Relaxed structures: P21/m Ta2Se3(10-1) on I4/mmm WSi2(001)

3 cells of Ta2Se3(10-1) on 10 of WSi2(001), with [010] along [130]; the film is strained by +2.2% and −1.1% in the plane and −0.4% along its normal. The learned potential PET-MAD placed the film on the substrate, for up to three pairs of terminations. DFT then relaxed up to 6 Å on each side of the interface, with the rest of the substrate held and the rest of the film rigid, and the same atoms of each slab alone.

The interface (36 Se, 60 Si, 24 Ta and 30 W atoms), relaxed in r2SCAN+rVV10:
150
Lattice="3.2036 9.6108 0 -9.6108 3.2036 0 0 0 35.84" pbc="T T F"
Si -4.8 1.6 6.931
Si -1.596 1.6 6.931
Si -8.003 4.804 6.931
Si -4.8 4.804 6.931
Si -1.596 4.804 6.931
Si -8.003 8.007 6.931
Si -4.8 8.007 6.931
Si -1.596 8.007 6.931
Si 1.607 8.007 6.931
Si -4.8 11.211 6.931
W -9.608 3.203 8.208
W -6.405 3.203 8.208
W -3.201 3.203 8.208
W 0.003 3.203 8.208
W -6.405 6.407 8.208
W -3.201 6.407 8.208
W 0.003 6.406 8.208
W -6.405 9.61 8.208
W -3.201 9.61 8.208
W 0.003 9.61 8.208
Si -4.802 1.6 9.459
Si -1.598 1.6 9.459
Si -8.005 4.804 9.459
Si -4.802 4.804 9.459
Si -1.598 4.804 9.459
Si -8.005 8.007 9.459
Si -4.802 8.007 9.459
Si -1.598 8.007 9.459
Si 1.605 8.007 9.459
Si -4.802 11.211 9.459
Si -9.61 3.203 10.764
Si -6.406 3.203 10.764
Si -3.202 3.203 10.764
Si 0.001 3.203 10.764
Si -6.406 6.406 10.764
Si -3.202 6.406 10.764
Si 0.001 6.406 10.764
Si -6.406 9.61 10.764
Si -3.202 9.61 10.764
Si 0.001 9.61 10.764
W -4.805 1.602 12.054
W -1.602 1.602 12.054
W -8.009 4.805 12.054
W -4.805 4.805 12.054
W -1.602 4.805 12.054
W 1.602 4.805 12.054
W -4.805 8.009 12.054
W -1.602 8.009 12.054
W 1.602 8.009 12.054
W -4.805 11.213 12.054
Si -6.408 6.403 13.349
Si -3.205 6.413 13.34
Si -6.391 3.208 13.359
Si -3.218 3.199 13.352
Si -0.004 3.197 13.36
Si -0.004 6.409 13.358
Si -6.407 9.617 13.353
Si -3.194 9.615 13.351
Si -0.009 9.614 13.365
Si 3.202 9.604 13.366
Si -1.618 4.793 14.637
Si -4.798 8.014 14.623
Si -4.777 11.235 14.633
Si -1.616 1.582 14.664
Si -8.033 4.794 14.656
Si -4.785 4.815 14.68
Si 1.587 4.809 14.654
Si -1.592 8.02 14.687
Si 1.593 8.012 14.66
Si -1.601 11.2 14.694
W -6.372 3.223 15.926
W -3.226 3.211 15.916
W -0.051 3.188 15.905
W -6.418 6.388 15.928
W -3.202 6.453 15.891
W -6.352 9.636 15.898
W -3.199 9.6 15.918
W -0.02 6.395 15.961
W -0.018 9.597 15.975
W -6.401 12.795 15.964
Si -1.687 4.854 17.125
Si -4.856 7.942 17.142
Si -7.989 7.995 17.149
Si -4.713 11.193 17.136
Si -1.647 1.582 17.174
Si -7.958 4.81 17.169
Si 1.574 7.942 17.173
Si -4.816 1.68 17.398
Si -4.563 4.918 17.393
Si -1.742 8.118 17.39
Se 0.811 3.85 19.451
Se 1.732 7.043 19.547
Se -4.245 10.8 19.526
Se -0.359 0.68 19.579
Se -6.505 4.335 19.617
Se -5.205 7.61 19.554
Se -2.693 3.119 19.895
Se -1.662 6.225 19.925
Se -0.46 9.539 19.947
Ta -5.02 2.102 20.209
Ta -4.083 5.251 20.189
Ta -2.775 8.493 20.203
Ta -8.189 3.086 21.224
Ta -7.155 6.331 21.22
Ta -5.975 9.781 21.156
Ta -0.431 2.565 21.368
Ta 0.514 5.497 21.36
Ta 1.714 8.819 21.35
Ta -3.587 3.463 22.332
Ta -2.518 6.691 22.329
Ta -1.426 9.873 22.328
Se -5.925 2.447 22.641
Se -4.867 5.664 22.626
Se -3.786 8.905 22.589
Se -7.142 8.229 22.904
Se -8.277 4.981 23.003
Se -2.215 1.25 23.094
Se -1.188 4.456 23.124
Se -0.102 7.624 23.087
Se -6.15 11.41 23.063
Se -3.736 3.524 25.418
Se -2.669 6.727 25.418
Se -1.601 9.931 25.418
Se -7.277 2.924 25.511
Se -6.21 6.127 25.511
Se -5.142 9.331 25.511
Se 0.042 2.264 25.733
Se 1.11 5.468 25.733
Se 2.178 8.672 25.733
Ta -2.34 1.279 26.035
Ta -1.272 4.482 26.035
Ta -0.204 7.686 26.035
Ta -5.459 2.32 27.169
Ta -4.391 5.523 27.169
Ta -3.323 8.727 27.169
Ta -7.329 4.718 27.305
Ta -6.261 7.922 27.305
Ta -5.193 11.126 27.305
Ta -0.842 2.565 28.062
Ta 0.226 5.768 28.062
Ta 1.294 8.972 28.062
Se -3.146 1.551 28.554
Se -2.078 4.754 28.554
Se -1.01 7.958 28.554
Se -9.184 3.562 28.859
Se -8.116 6.765 28.859
Se -7.048 9.969 28.859
Se -5.513 4.121 29
Se -4.445 7.325 29
Se -3.377 10.528 29

The strained slab of P21/m Ta2Se3(10-1) alone (36 Se and 24 Ta atoms), relaxed in r2SCAN+rVV10:
60
Lattice="3.2036 9.6108 0 -9.6108 3.2036 0 0 0 23.04" pbc="T T F"
Se -0.351 0.768 6.657
Se 0.712 3.855 6.672
Se -6.361 4.47 6.787
Se -4.208 10.889 6.795
Se 1.684 7.106 6.899
Se -5.294 7.7 6.872
Se -2.791 3.304 7.218
Se -1.747 6.469 7.22
Se -0.633 9.713 7.221
Ta -5.098 2.293 7.701
Ta -4.078 5.484 7.702
Ta -2.962 8.688 7.704
Ta -8.217 3.305 8.396
Ta -7.193 6.417 8.45
Ta -5.975 9.874 8.432
Ta 1.749 9.103 8.526
Ta -0.478 2.569 8.601
Ta 0.444 5.487 8.581
Ta -3.631 3.557 9.712
Ta -2.553 6.769 9.721
Ta -1.46 9.976 9.72
Se -5.974 2.56 10.058
Se -4.917 5.768 10.063
Se -7.199 8.342 10.127
Se -3.821 8.989 10.059
Se -8.276 5.076 10.268
Se -0.108 7.719 10.344
Se -6.138 11.573 10.254
Se -2.213 1.317 10.37
Se -1.178 4.508 10.399
Se -3.74 3.596 12.718
Se -2.672 6.8 12.718
Se -1.605 10.004 12.718
Se -7.281 2.996 12.811
Se -6.213 6.2 12.811
Se -5.146 9.404 12.811
Se 0.038 2.337 13.033
Se 1.106 5.541 13.033
Se 2.174 8.744 13.033
Ta -2.344 1.351 13.336
Ta -1.276 4.555 13.336
Ta -0.208 7.759 13.336
Ta -5.462 2.392 14.469
Ta -4.395 5.596 14.469
Ta -3.327 8.8 14.469
Ta -7.333 4.791 14.605
Ta -6.265 7.995 14.605
Ta -5.197 11.198 14.605
Ta -0.846 2.638 15.362
Ta 0.222 5.841 15.362
Ta 1.29 9.045 15.362
Se -3.15 1.623 15.854
Se -2.082 4.827 15.854
Se -1.014 8.031 15.854
Se -9.188 3.635 16.159
Se -8.12 6.838 16.159
Se -7.052 10.042 16.159
Se -5.517 4.194 16.3
Se -4.449 7.397 16.3
Se -3.381 10.601 16.3
